Relaxed structures from a DFT study of an O vacancy near the interface of amorphous SiO2 on amorphous InGaZnO4

They can include metastable forms and reference structures, such as a clean host or a free molecule. Learned potentials proposed many of the starting structures, and made any amorphous part.

A periodic cell (Ga20In20O149Si35Zn20), relaxed in HSE06:
244
Lattice="11 0 0 0 11 0 0 0 26.3236" pbc="T T T"
Si 9.341 10.13 0.124
O 4.751 10.357 0.059
O 7.642 10.117 0.176
O 6.669 1.986 0.435
O 9.832 0.582 0.463
O 4.501 3.734 0.531
Zn 8.812 2.133 0.618
O 1.458 7.404 0.571
O 2.128 2.39 0.69
Zn 0.308 5.76 0.671
In 4.944 6.006 0.67
Ga 6.226 0.248 0.75
O 2.075 10.326 0.818
O 6.449 7.598 1.013
O 9.399 6.05 1.075
O 9.921 9.028 1.177
Zn 2.987 3.814 1.943
In 8.449 7.626 1.86
Ga 0.932 8.691 1.939
In 1.865 0.946 2.186
O 9.031 3.213 2.194
O 1.023 4.678 2.196
O 6.061 10.809 2.496
O 4.31 5.424 2.631
Zn 4.653 9.371 2.73
O 2.74 8.443 2.827
Ga 10.673 3.564 2.891
O 0.005 7.46 3.103
O 0.743 10.219 3.136
O 5.981 2.845 3.189
O 0.423 1.962 3.316
O 3.509 10.917 3.315
O 3.097 2.5 3.42
Zn 7.836 2.498 3.502
Ga 5.559 4.552 3.715
Zn 3.674 6.969 3.742
O 8.133 8.552 3.658
O 7.03 5.633 3.929
Zn 0.811 5.87 3.907
Zn 7.403 10.311 3.889
In 5.013 1.209 4.004
Ga 2.258 9.826 4.152
O 8.551 0.841 4.262
O 5.141 8.208 4.275
O 10.36 4.501 4.512
In 10.633 0.598 4.674
In 9.954 8.145 4.749
O 2.422 6.132 4.941
Zn 6.829 7.391 4.9
Ga 2.54 2.193 5.159
O 6.136 10.894 5.273
O 1.741 0.538 5.391
O 4.773 4.578 5.413
In 8.417 4.95 5.371
O 7.318 3.166 5.585
O 2.642 9.002 5.71
O 10.529 9.816 5.715
O 8.602 6.961 5.834
O 4.241 1.882 5.889
Zn 5.045 9.316 5.976
O 0.192 7.01 6.102
O 1.87 3.556 6.248
O 10.119 1.853 6.319
Ga 3.17 4.969 6.274
In 7.939 1.262 6.373
Zn 10.873 3.651 6.352
Ga 1.899 7.511 6.509
Ga 5.655 3.532 6.704
O 6.235 7.955 6.963
O 9.446 4.791 7.286
In 2.006 10.478 7.252
O 3.005 6.369 7.445
Ga 10.016 6.632 7.504
O 8.181 10.517 7.454
Ga 4.501 0.982 7.626
O 6.125 1.85 7.592
Zn 10.046 9.815 7.593
O 4.248 10.158 7.566
O 6.589 4.914 7.665
O 3.998 3.887 7.877
Ga 7.531 8.856 7.893
O 2.741 1.262 8.165
O 1.594 8.616 8.176
Zn 10.363 1.649 8.347
O 9.217 8.124 8.268
O 8.483 2.232 8.443
Ga 2.393 3.022 8.436
Zn 5.703 6.627 8.388
O 0.318 10.973 8.445
Ga 7.966 4.037 8.59
O 0.559 3.258 8.726
O 0.367 6.165 8.783
Ga 6.796 1.5 9.394
In 2.301 6.968 9.393
O 4.361 7.645 9.498
O 6.847 9.136 9.595
O 5.026 0.725 9.669
Ga 10.788 4.681 9.655
In 4.751 9.629 9.703
Zn 4.824 4.088 9.8
O 6.62 3.318 9.92
O 8.954 4.879 9.925
Zn 0.927 9.641 9.984
O 3.115 3.022 10.233
O 6.317 6.153 10.424
O 3.512 5.559 10.56
O 2.864 10.128 10.743
O 7.665 0.738 10.824
In 8.349 9.714 10.882
O 10.311 10.352 10.851
In 3.167 1.127 10.994
O 1.402 7.994 11.09
Ga 7.95 5.839 11.21
O 0.547 4.965 11.318
Ga 4.797 6.738 11.307
O 9.79 2.5 11.442
Zn 2.384 4.286 11.516
O 9.008 7.257 11.674
In 7.761 2.666 11.798
Ga 10.608 0.892 11.857
O 1.305 1.582 11.993
O 4.76 8.485 12.063
In 0.147 6.9 12.343
O 5.751 2.505 12.352
Zn 10.59 3.831 12.62
O 7.623 4.634 12.569
In 2.712 8.911 12.725
O 7.587 9.485 12.793
O 3.639 1.144 13.061
O 4.593 5.712 13.067
O 9.954 0.035 13.419
O 2.486 4.172 13.45
O 2.216 6.857 13.38
Si 5.149 1.545 13.539
Zn 8.53 7.904 13.516
Ga 5.774 9.198 13.521
O 5.955 0.135 13.658
Zn 7.934 0.204 13.727
O 10.279 5.487 13.658
O 10.422 8.376 13.696
O 1.39 10.117 13.764
In 5.989 4.23 13.885
Si 3.147 5.624 13.889
In 1.943 2.066 13.994
O 8.261 2.094 14.005
O 10.893 2.677 14.149
Si 10.856 9.864 14.151
O 6.699 7.786 14.412
O 4.115 9.22 14.52
O 5.152 2.548 14.776
Si 9.5 2.537 14.975
Si 9.79 5.445 15.195
O 8.687 6.634 15.412
O 9.128 4.015 15.54
O 6.378 5.323 15.51
O 3.445 5.646 15.478
Si 7.044 6.739 15.619
O 10.37 10.008 15.708
O 2.145 2.006 15.965
O 0.058 5.691 16.148
Si 4.097 9.704 16.08
O 9.753 1.533 16.212
O 5.405 10.632 16.272
O 2.781 10.515 16.514
O 7.916 10.782 16.507
Si 9.525 -0.001 16.66
Si 3.621 5.137 17.009
O 6.702 7.401 17.049
Si 2.505 1.001 17.136
O 4.411 3.754 17.072
O 4.282 8.482 17.106
Si 6.524 0.211 17.256
O 6.333 1.808 17.426
O 2.126 4.991 17.634
Si 0.602 5.522 17.642
Si 5.311 7.507 17.871
O 3.811 1.429 18.014
Si 4.975 2.546 17.952
O 4.493 6.128 17.954
O 1.305 0.922 18.213
O 9.969 10.744 18.183
O 0.558 7.003 18.304
O 10.638 4.533 18.492
O 6.443 10.549 18.729
Si 10.962 0.697 19.041
O 10.117 2.054 19.269
O 5.78 8.077 19.325
O 5.342 3.118 19.431
O 2.599 8.071 19.645
Si 10.374 3.558 19.75
Si 1.135 7.383 19.747
Si 5.875 9.603 19.894
O 3.127 4.094 20.45
O 4.352 9.92 20.356
O 0.325 0.041 20.464
O 0.166 8.421 20.516
O 1.273 6.033 20.608
O 0.672 3.501 20.701
Si 4.7 3.875 20.684
O 9.126 4.072 20.661
O 5.312 5.361 20.926
Si 3.34 8.79 20.896
Si 1.759 4.592 21.112
O 6.756 9.81 21.226
Si 0.636 9.739 21.344
O 2.198 9.564 21.738
O 4.048 7.627 21.788
O 4.916 3.015 22.034
Si 5.016 6.384 22.139
Si 8.812 3.995 22.242
O 7.49 3.13 22.525
O 6.45 6.974 22.553
O 1.897 4.728 22.708
O 10.861 9.85 22.738
Si 6.796 10.438 22.727
O 6.103 0.887 22.831
O 8.882 8.122 22.806
O 8.587 5.479 22.882
Si 6.087 2.48 23.002
O 10.103 3.431 23.03
O 8.372 10.68 23.052
Si 7.91 6.906 23.198
O 4.353 5.518 23.373
Si 9.447 9.534 23.395
O 6.123 9.454 23.802
Si 2.919 4.939 23.918
O 5.758 2.902 24.529
Si 10.474 3.438 24.61
O 2.934 3.511 24.697
O 0.633 2.336 24.848
O 7.729 6.956 24.821
O 2.39 6.163 24.861
O 9.651 9.48 24.989
O 2.843 0.751 25.084
O 10.776 4.914 25.245
O 9.021 3.165 25.336
O 3.036 8.838 25.264
Si 2.164 2.236 25.398
In 6.467 8.589 25.543
In 8.58 5.225 25.746
Si 2.766 7.348 25.903
Si 3.151 10.362 25.932
Si 5.852 3.284 26.107
O 6.662 4.699 26.298

A periodic cell (Ga20In20O149Si35Zn20, charge -1, net moment 1 μB), relaxed in HSE06:
244
Lattice="11 0 0 0 11 0 0 0 26.3236" pbc="T T T"
O 4.745 10.374 0.041
Si 9.334 10.122 0.128
O 7.637 10.125 0.161
O 9.833 0.576 0.447
O 6.663 1.992 0.425
O 4.487 3.737 0.521
Zn 8.81 2.124 0.617
O 1.442 7.412 0.556
Ga 6.221 0.252 0.745
O 2.116 2.392 0.678
Zn 0.314 5.758 0.669
In 4.931 6.021 0.677
O 2.07 10.34 0.805
O 6.445 7.59 1.02
O 9.413 6.04 1.087
O 9.909 9.021 1.182
Zn 2.979 3.822 1.943
In 8.446 7.602 1.901
Ga 0.913 8.684 1.945
In 1.864 0.949 2.183
O 9.028 3.223 2.178
O 1.03 4.681 2.189
O 6.061 10.818 2.49
O 4.3 5.427 2.629
Zn 4.66 9.371 2.727
O 2.723 8.442 2.818
Ga 10.671 3.57 2.882
O 10.99 7.46 3.111
O 0.737 10.222 3.132
O 5.98 2.863 3.179
O 0.415 1.963 3.302
O 3.509 10.916 3.304
O 3.095 2.501 3.41
Zn 7.836 2.508 3.498
Ga 5.562 4.568 3.713
Zn 3.667 6.976 3.74
O 8.131 8.56 3.689
O 7.034 5.654 3.921
Zn 0.804 5.874 3.913
Zn 7.401 10.321 3.889
In 5.011 1.22 3.994
Ga 2.257 9.827 4.143
O 8.553 0.85 4.255
O 5.132 8.212 4.269
O 10.363 4.502 4.507
In 10.632 0.601 4.672
In 9.954 8.158 4.77
O 2.419 6.139 4.942
Zn 6.825 7.401 4.913
Ga 2.537 2.205 5.153
O 6.131 10.908 5.271
O 1.744 0.55 5.38
O 4.773 4.591 5.411
In 8.421 4.955 5.365
O 7.311 3.173 5.587
O 2.641 9.009 5.707
O 10.566 9.822 5.735
O 4.24 1.897 5.883
O 8.608 6.962 5.865
Zn 5.037 9.325 5.964
O 0.194 7.009 6.113
O 1.867 3.563 6.249
O 10.116 1.855 6.321
Zn 10.869 3.653 6.347
Ga 3.169 4.976 6.273
In 7.93 1.262 6.366
Ga 1.9 7.519 6.509
Ga 5.654 3.537 6.697
O 6.224 7.956 6.952
In 1.988 10.487 7.24
O 9.443 4.786 7.297
O 3.01 6.377 7.446
Ga 10.004 6.636 7.507
O 8.176 10.516 7.451
Ga 4.494 0.989 7.61
O 6.119 1.852 7.595
Zn 10.04 9.822 7.604
O 4.243 10.165 7.561
O 6.58 4.914 7.676
O 3.995 3.892 7.877
Ga 7.527 8.851 7.88
O 2.739 1.265 8.162
O 1.602 8.623 8.183
Zn 10.359 1.654 8.345
O 9.212 8.131 8.29
O 8.476 2.228 8.449
Ga 2.39 3.026 8.435
Zn 5.688 6.625 8.373
O 0.315 10.979 8.457
Ga 7.97 4.037 8.583
O 0.557 3.257 8.736
O 0.358 6.173 8.795
Ga 6.792 1.497 9.392
In 2.299 6.965 9.393
O 4.36 7.642 9.504
O 6.834 9.136 9.582
O 5.022 0.728 9.678
Ga 10.787 4.681 9.655
In 4.742 9.632 9.678
Zn 4.824 4.093 9.789
O 6.619 3.316 9.927
O 8.952 4.861 9.941
Zn 0.933 9.639 9.976
O 3.117 3.022 10.236
O 6.321 6.153 10.435
O 3.513 5.56 10.57
O 7.665 0.737 10.83
In 8.351 9.71 10.847
O 2.867 10.124 10.753
O 10.318 10.338 10.863
In 3.179 1.125 10.992
O 1.404 7.991 11.098
Ga 7.951 5.835 11.212
O 0.546 4.959 11.325
Ga 4.8 6.741 11.303
O 9.795 2.489 11.454
Zn 2.384 4.283 11.517
O 9.019 7.246 11.677
In 7.764 2.678 11.778
Ga 10.618 0.881 11.852
O 1.313 1.573 12.002
O 4.76 8.475 12.079
In 0.146 6.893 12.341
O 5.762 2.505 12.368
Zn 10.593 3.823 12.623
O 7.63 4.634 12.58
In 2.711 8.906 12.713
O 7.583 9.483 12.766
O 3.647 1.142 13.07
O 4.596 5.707 13.079
O 9.966 0.033 13.427
O 2.214 6.853 13.391
Si 5.157 1.542 13.55
O 2.489 4.168 13.457
Zn 8.531 7.915 13.499
Ga 5.78 9.197 13.516
O 5.964 0.132 13.67
Zn 7.943 0.211 13.665
O 10.28 5.479 13.665
O 10.421 8.369 13.705
O 1.398 10.103 13.782
In 5.992 4.227 13.884
Si 3.148 5.621 13.892
In 1.949 2.064 13.994
O 8.267 2.09 14.009
O 10.9 2.676 14.163
Si 10.861 9.855 14.156
O 6.724 7.798 14.423
O 4.127 9.216 14.53
O 5.158 2.544 14.789
Si 9.504 2.528 14.979
Si 9.794 5.434 15.2
O 8.698 6.622 15.438
O 6.377 5.329 15.509
O 3.441 5.646 15.486
O 9.133 4.004 15.553
Si 7.057 6.739 15.622
O 10.372 9.998 15.714
O 2.151 2.002 15.97
O 0.071 5.676 16.145
Si 4.107 9.703 16.083
O 9.756 1.524 16.219
O 5.408 10.638 16.283
O 2.79 10.511 16.523
O 7.922 10.77 16.539
Si 9.531 10.989 16.665
Si 3.626 5.138 17.012
Si 2.515 0.999 17.138
O 4.419 3.756 17.077
O 6.71 7.398 17.056
O 4.292 8.486 17.116
Si 6.529 0.212 17.265
O 6.344 1.811 17.434
O 2.134 4.991 17.646
Si 0.609 5.517 17.64
Si 5.32 7.507 17.875
O 3.821 1.43 18.015
Si 4.984 2.547 17.952
O 4.498 6.129 17.959
O 1.323 0.918 18.225
O 9.989 10.732 18.185
O 0.558 7.001 18.298
O 10.643 4.529 18.491
O 6.434 10.557 18.741
Si 10.975 0.689 19.042
O 10.127 2.045 19.261
O 5.787 8.076 19.33
O 5.347 3.119 19.433
O 2.598 8.069 19.643
Si 10.376 3.55 19.745
Si 1.134 7.382 19.741
Si 5.877 9.602 19.902
O 3.127 4.092 20.443
O 4.352 9.913 20.364
O 0.33 0.038 20.47
O 0.166 8.42 20.511
O 9.119 4.051 20.646
O 1.27 6.029 20.597
O 0.672 3.498 20.699
Si 4.699 3.872 20.685
O 5.311 5.356 20.93
Si 3.34 8.782 20.898
Si 1.759 4.59 21.108
O 6.762 9.811 21.227
Si 0.635 9.732 21.348
O 2.197 9.555 21.74
O 4.043 7.616 21.787
O 4.906 3.006 22.03
Si 5.016 6.378 22.145
Si 8.806 3.996 22.23
O 7.477 3.14 22.518
O 6.446 6.973 22.555
O 1.896 4.734 22.699
O 10.861 9.841 22.741
Si 6.803 10.438 22.732
O 6.109 0.888 22.828
O 8.592 5.491 22.831
O 8.876 8.126 22.8
Si 6.08 2.481 23.003
O 10.092 3.429 23.021
O 8.38 10.685 23.048
Si 7.912 6.903 23.194
O 4.349 5.511 23.373
Si 9.445 9.532 23.4
O 6.137 9.449 23.799
Si 2.908 4.945 23.919
O 5.746 2.904 24.525
Si 10.465 3.437 24.603
O 2.92 3.515 24.689
O 0.625 2.333 24.829
O 2.377 6.179 24.842
O 7.74 6.938 24.814
O 9.65 9.47 24.991
O 2.834 0.755 25.064
O 10.774 4.911 25.234
O 9.015 3.16 25.329
O 3.029 8.844 25.257
Si 2.153 2.236 25.391
In 6.47 8.579 25.55
In 8.577 5.217 25.776
Si 2.759 7.353 25.901
Si 3.145 10.37 25.924
Si 5.841 3.288 26.106
O 6.649 4.702 26.289

A periodic cell (Ga40In40O299Si70Zn40, charge +2), relaxed in HSE06:
489
Lattice="11 11 0 -11 11 0 0 0 26.3236" pbc="T T T"
Si 9.425 10.16 0.003
O -6.266 10.312 0.003
O -3.442 9.947 0.124
Si -1.766 10.005 0.122
O 7.739 10.019 0.193
O 9.848 11.642 0.255
O 6.757 12.916 0.337
O 1.122 7.589 0.391
O -4.21 12.835 0.36
O -1.247 11.446 0.468
Zn -2.098 13.095 0.521
Zn 0.513 16.752 0.522
O 1.575 18.473 0.476
Zn -2.154 2.182 0.6
O 4.64 14.698 0.563
O -6.121 14.804 0.554
Zn 0.234 5.673 0.689
O 2.231 10.514 0.73
Ga -4.755 11.142 0.725
Ga 6.307 11.182 0.653
O 2.153 13.49 0.671
O 2.246 2.54 0.763
O -8.891 10.455 0.81
O -1.406 17.07 0.831
In -5.684 5.776 0.865
O -1.646 5.978 0.996
O 6.646 7.425 0.951
O -4.461 7.439 1.134
O -0.854 20.134 1.053
O -1.218 8.95 1.252
In -5.039 16.509 1.36
In -2.154 18.654 1.77
Ga 0.983 19.773 1.853
Zn 2.846 3.93 2.046
In -2.557 7.447 2.029
Zn 2.989 14.81 1.962
Ga 0.523 8.611 2.085
In 1.847 11.955 2.142
O -1.972 14.18 2.124
O -2.016 3.162 2.244
In -9.104 12.015 2.223
O 1.027 15.703 2.162
O 0.921 4.734 2.256
O 6.133 10.941 2.423
O -4.991 10.725 2.476
O 4.165 5.298 2.613
O 4.267 16.386 2.653
O -8.329 8.452 2.836
Zn -6.41 9.343 2.759
Ga -0.343 14.572 2.826
Ga -0.398 3.573 2.948
O 2.217 8.229 2.874
O -0.129 18.5 3.019
Zn 4.959 9.511 3.1
O 0.624 10.251 3.1
O 0.729 21.265 3.111
O -0.422 7.343 3.167
O 3.463 10.772 3.236
O -5.094 13.701 3.185
O 5.935 13.854 3.212
O 0.385 1.971 3.314
O 0.414 12.977 3.268
O 8.117 8.598 3.437
O -7.538 10.913 3.356
O 3.091 13.423 3.407
Zn -3.202 13.453 3.38
O -4.204 16.411 3.379
Zn 7.776 13.48 3.541
O -7.941 13.555 3.505
Zn 3.429 6.883 3.57
Zn 3.59 17.959 3.748
O -2.983 8.523 3.759
Ga -5.689 15.318 3.793
Ga 5.523 15.537 3.79
Zn 0.73 16.903 3.819
O -4.006 5.637 3.943
Zn -3.64 10.302 3.874
Zn 7.431 10.34 3.894
In 4.922 12.195 3.934
Zn 0.62 5.913 4.069
O 4.997 7.923 4.102
Ga 2.172 9.73 4.061
In -6.019 12.113 4.08
Ga -8.817 9.836 4.18
O -2.494 11.84 4.247
Zn 6.748 7.247 4.333
O -5.961 8.174 4.315
O 8.483 11.856 4.388
O -0.697 15.505 4.445
O -0.727 4.461 4.582
In -0.39 11.612 4.638
In -0.389 0.593 4.674
In -1.184 19.107 4.75
O 2.33 6.067 4.949
In -1.214 8.195 4.9
O 2.308 17.134 4.919
Zn -4.264 7.383 4.96
O 5.787 10.509 4.95
Ga -8.491 13.177 5.231
Ga 2.532 13.16 5.177
O -4.888 10.834 5.304
O 1.722 11.517 5.348
In -2.629 15.871 5.345
O -9.302 11.524 5.425
O -2.718 17.862 5.416
In -2.655 4.945 5.45
O -3.771 14.182 5.54
O -6.262 15.584 5.487
O 4.721 15.6 5.45
O 7.265 14.163 5.611
O -0.536 20.78 5.649
O -8.454 8.981 5.722
O 2.665 8.966 5.657
O -0.439 9.84 5.742
O -2.485 6.933 5.949
O -6.788 12.86 5.938
O 4.269 12.873 5.867
Zn 4.882 9.09 6.021
Zn -6.015 9.283 6.018
O 0.136 7.005 6.098
O 0.041 17.988 6.107
O 1.834 14.548 6.192
O 1.842 3.538 6.324
Ga 3.108 4.973 6.308
O -0.916 12.877 6.279
Zn -0.147 14.669 6.304
Ga 3.093 15.972 6.263
O -0.833 1.835 6.369
Zn -0.148 3.654 6.43
In -3.087 12.271 6.359
Ga 1.854 7.519 6.507
In 8.054 12.38 6.504
Ga 1.775 18.496 6.497
Ga 5.589 14.506 6.736
Ga -5.398 14.521 6.788
O -4.798 7.958 6.998
O 6.11 7.932 7.051
In 1.972 10.472 7.214
O -1.583 15.823 7.234
O -1.576 4.776 7.334
In -9.027 10.448 7.294
O 8.114 10.482 7.316
O 2.967 6.386 7.448
O -2.823 10.508 7.415
O 2.876 17.349 7.431
Ga -1.015 6.623 7.548
Zn -1.019 20.794 7.536
Zn -0.96 9.833 7.636
O -6.814 10.133 7.592
O 4.19 10.131 7.59
Ga 4.478 11.942 7.621
O -4.89 12.824 7.597
O 6.117 12.8 7.599
Ga -0.94 17.571 7.636
O -4.432 4.894 7.666
Ga -6.529 11.954 7.686
O -4.425 15.892 7.681
Ga -3.486 8.868 7.912
Ga 7.429 8.868 7.865
O -7.024 14.887 7.918
O 3.959 14.884 7.881
O 1.544 8.615 8.138
O 2.713 12.278 8.074
O -1.881 19.071 8.096
O -8.304 12.246 8.194
O 1.494 19.573 8.172
O -1.792 8.142 8.286
Zn -0.653 12.656 8.318
Zn -0.617 1.637 8.448
Zn -5.275 6.619 8.429
Zn 5.678 6.607 8.429
O -10.753 10.918 8.445
O 0.317 10.996 8.449
O -2.531 13.238 8.417
Ga 2.374 3.013 8.472
O 8.488 13.24 8.488
Ga 2.373 14.007 8.465
Ga -3.072 4.039 8.643
Ga -3.065 15.028 8.616
O 0.538 14.255 8.718
O 0.538 3.249 8.777
O 0.35 6.149 8.788
O 0.356 17.122 8.87
In 2.271 6.975 9.402
Ga -4.219 12.489 9.405
Ga 6.707 12.503 9.44
In 2.29 17.972 9.405
O -6.661 7.63 9.49
O 4.314 7.641 9.535
O -4.16 9.154 9.613
O 6.838 9.194 9.595
Ga -0.24 4.681 9.685
In 4.719 9.62 9.722
O -5.993 11.71 9.667
O 4.957 11.728 9.677
Ga -0.225 15.614 9.731
In -6.26 9.608 9.758
Zn 4.78 15.087 9.822
O -4.394 14.304 9.93
O 6.575 14.323 9.926
Zn -6.195 15.076 9.863
O -2.058 15.903 9.907
O -2.071 4.892 9.954
Zn 0.913 9.665 10.004
Zn 0.867 20.629 10.018
O 3.083 14.004 10.246
O -7.902 14.005 10.262
O -4.691 6.167 10.435
O -4.708 17.15 10.433
O 3.488 5.546 10.57
O 3.497 16.547 10.57
O -8.168 10.117 10.742
O 2.83 10.132 10.755
O -3.34 11.737 10.821
O 7.616 11.756 10.833
In -2.659 9.712 10.927
In 8.304 9.749 10.933
O -0.704 10.375 10.855
O 10.271 10.376 10.881
In -7.877 12.112 11.02
In 3.137 12.122 11.047
O 1.374 7.998 11.083
O 1.375 18.989 11.096
Ga -3.067 5.849 11.246
Ga -3.071 16.84 11.222
O 0.525 4.973 11.337
Ga -6.218 6.728 11.326
Ga 4.767 6.736 11.322
O -1.227 13.524 11.439
O 0.54 15.948 11.365
O -1.235 2.499 11.463
Zn 2.357 4.283 11.532
Zn 2.376 15.274 11.548
O -2.012 7.274 11.692
O -2.015 18.263 11.677
In -3.256 13.64 11.833
In 7.741 13.646 11.85
Ga -0.419 0.897 11.917
Ga -0.411 11.91 11.871
O 1.278 1.586 12.016
O -6.248 8.499 12.045
O 1.282 12.608 12.02
O 4.753 8.498 12.056
O -5.276 13.496 12.348
In 0.135 6.911 12.361
O 5.715 13.5 12.354
In 0.128 17.904 12.365
Zn -0.433 3.842 12.637
O -3.401 4.628 12.584
O -3.402 15.623 12.565
In -8.3 8.91 12.743
In 2.699 8.913 12.734
Zn -0.441 14.834 12.659
O -3.416 9.499 12.837
O 7.579 9.498 12.844
O 4.573 5.715 13.072
O -7.384 12.131 13.074
O 3.612 12.14 13.098
O 4.584 16.719 13.066
O 2.201 6.861 13.378
O -1.065 11.048 13.43
O 2.205 17.858 13.382
O 2.466 4.175 13.461
Zn -2.476 7.91 13.549
Ga -5.235 9.2 13.528
Ga 5.759 9.193 13.529
O 9.928 11.031 13.469
Si -5.874 12.541 13.542
O 2.488 15.172 13.476
Zn -2.486 18.898 13.532
Si 5.128 12.544 13.552
O -0.726 5.499 13.679
O -0.583 8.392 13.704
O 1.38 10.138 13.747
O -5.06 11.138 13.672
O 5.935 11.137 13.672
O -0.775 16.501 13.657
O -0.594 19.376 13.725
O -9.626 10.118 13.758
Zn -3.082 11.199 13.837
Si 3.127 5.627 13.896
Zn 7.909 11.185 13.876
In -5.032 15.231 13.893
In 5.969 15.233 13.906
Si 3.14 16.63 13.899
In 1.929 2.077 14.014
O -2.751 13.106 14.035
In 1.921 13.07 14.036
O 8.24 13.097 14.031
O -0.129 2.681 14.155
Si -0.148 9.881 14.152
O -0.124 13.687 14.174
Si -0.15 20.861 14.181
O -4.334 7.762 14.395
O 6.669 7.76 14.4
O -6.897 9.218 14.517
O 4.09 9.206 14.506
O -5.873 13.55 14.774
O 5.138 13.549 14.786
Si -1.515 2.553 14.993
Si -1.512 13.555 15.009
Si -1.221 5.46 15.215
Si -1.227 16.466 15.207
O -2.327 6.651 15.406
O -2.333 17.649 15.435
O -4.622 5.314 15.53
O 3.425 5.645 15.483
O -4.628 16.308 15.521
O 3.463 16.662 15.479
O -1.886 4.03 15.553
Si -3.972 6.74 15.617
O -1.875 15.034 15.57
Si -3.98 17.734 15.623
O -0.608 10.028 15.715
O -0.588 21.021 15.751
O -8.876 13.007 15.98
O 2.092 13.005 16.01
Si -6.914 9.691 16.084
Si 4.073 9.68 16.068
O 0.074 16.729 16.109
O -1.253 1.553 16.229
O 0.033 5.704 16.185
O -1.246 12.55 16.24
O -5.59 10.595 16.288
O 5.411 10.565 16.26
O -3.076 10.793 16.448
O 7.925 10.776 16.422
O -8.224 10.514 16.509
O 2.774 10.518 16.491
Si -1.466 11.008 16.663
Si 9.532 11.016 16.666
Si 3.603 5.116 17.008
O -4.307 7.417 17.038
O 6.659 7.407 17.042
Si 3.633 16.133 17.005
O 4.222 8.449 17.085
O -6.74 8.457 17.095
Si -8.512 11.993 17.142
O -6.599 14.738 17.056
O 4.41 14.742 17.055
Si -4.459 11.195 17.244
Si 6.535 11.182 17.209
Si 2.497 11.984 17.155
O -4.679 12.788 17.412
O 6.337 12.777 17.354
O 2.111 4.954 17.637
O 2.132 15.989 17.61
Si 0.618 16.543 17.603
Si 0.604 5.53 17.669
Si -5.694 7.505 17.867
Si 5.265 7.496 17.859
Si -6.034 13.53 17.936
Si 4.995 13.524 17.907
O 4.466 6.108 17.96
O -7.204 12.419 18.015
O 3.827 12.411 17.994
O 4.506 17.114 17.957
O -1.046 10.74 18.19
O 9.905 10.804 18.211
O -9.721 11.908 18.211
O 0.615 7.015 18.319
O 1.33 11.852 18.266
O 0.59 18.017 18.277
O -0.369 15.551 18.423
O -0.365 4.582 18.559
O -4.46 10.531 18.718
O 6.496 10.532 18.689
Si -0.058 0.725 19.059
Si -0.044 11.678 19.058
O -0.862 13.058 19.236
O -0.851 2.106 19.335
O -5.21 8.078 19.312
O 5.729 8.085 19.306
O -5.661 14.114 19.409
O 5.414 14.084 19.375
O 2.641 8.145 19.631
O 2.645 19.143 19.565
Si -0.6 14.573 19.679
Si 1.212 18.399 19.701
Si -0.624 3.614 19.82
Si 1.204 7.409 19.75
Si -5.058 9.601 19.884
Si 5.892 9.61 19.855
O -6.579 9.973 20.312
O 4.387 9.996 20.339
O 3.173 14.991 20.383
O 3.119 3.979 20.533
O 0.21 8.409 20.538
O -10.698 11.041 20.467
O 0.261 11.034 20.506
O 1.43 17.044 20.54
O 0.235 19.406 20.503
O 1.422 6.075 20.621
O 0.707 14.534 20.611
Si 4.751 14.837 20.619
O -1.837 15.093 20.606
O -1.882 4.126 20.731
Si -6.288 14.855 20.674
O 0.651 3.596 20.804
Si -7.607 8.846 20.822
O 5.299 16.348 20.832
O 5.233 5.383 20.861
Si 3.377 8.866 20.881
Si 1.833 15.574 21.033
Si 1.806 4.625 21.173
O -4.192 9.764 21.23
O 6.786 9.758 21.183
Si 0.69 20.739 21.314
Si 0.64 9.737 21.368
O -6.918 7.66 21.699
O -8.739 9.622 21.673
O 2.22 9.609 21.738
O 4.112 7.712 21.779
Si -5.96 6.406 22.021
O -5.965 14.031 22.022
O 5.01 13.989 21.969
Si 5.069 6.44 22.06
Si -2.09 14.922 22.184
Si -2.164 3.977 22.311
O 6.566 6.932 22.367
O -4.492 6.963 22.356
O -3.377 14.011 22.469
O 7.572 14.029 22.584
O 1.969 15.681 22.634
Si 6.851 10.373 22.683
O -2.016 19.048 22.709
O -0.058 20.812 22.728
O 1.987 4.845 22.774
O -2.058 8.023 22.84
O -0.114 9.778 22.785
Si -4.201 10.349 22.756
O -4.86 11.825 22.817
O 6.135 11.811 22.814
Si -4.804 13.417 22.946
O -0.761 14.372 22.913
O -2.338 16.384 22.91
O 8.435 10.624 22.956
Si 6.126 13.408 22.963
O -0.822 3.471 23.051
O -2.472 5.415 23.068
O -2.626 10.578 23.128
Si -3.018 17.855 23.085
Si -3.151 6.905 23.197
O 4.396 16.581 23.289
Si -1.496 20.477 23.306
O 4.459 5.637 23.373
Si -1.534 9.447 23.441
O -4.898 9.361 23.799
O 6.242 9.355 23.77
Si 2.939 16.085 23.839
Si 3.046 5.083 23.945
O 5.728 13.826 24.478
O -5.105 13.882 24.469
Si -0.327 14.352 24.476
Si -0.393 3.536 24.611
O 2.346 17.389 24.621
O 0.852 13.28 24.7
O -3.222 17.886 24.706
O 3.066 3.738 24.837
O -3.464 6.972 24.794
O 2.993 14.758 24.785
O 0.794 2.479 24.873
O 2.578 6.388 24.897
O -1.36 20.403 24.91
O -1.292 9.346 25.034
O -8.201 9.118 25.05
O 2.886 9.065 25.093
O -8.023 11.957 25.133
O 3.133 11.969 25.057
O 0.001 15.843 25.093
O -0.073 5.045 25.163
O -1.737 14.07 25.242
O -1.808 3.268 25.386
Si 2.323 13.381 25.381
Si 2.3 2.419 25.465
Si 2.147 7.749 25.543
In 6.633 8.484 25.508
In -2.136 16.202 25.469
In -2.382 5.311 25.565
In -4.863 8.454 25.605
Si 2.736 18.591 25.634
Si -7.86 10.496 25.878
Si 3.283 10.55 25.868
Si -4.9 14.193 26.033
Si 5.926 14.2 26.034
O -6.717 7.271 26.1
O -4.207 4.579 26.197
O 4.872 10.284 26.216
O -3.86 15.446 26.273
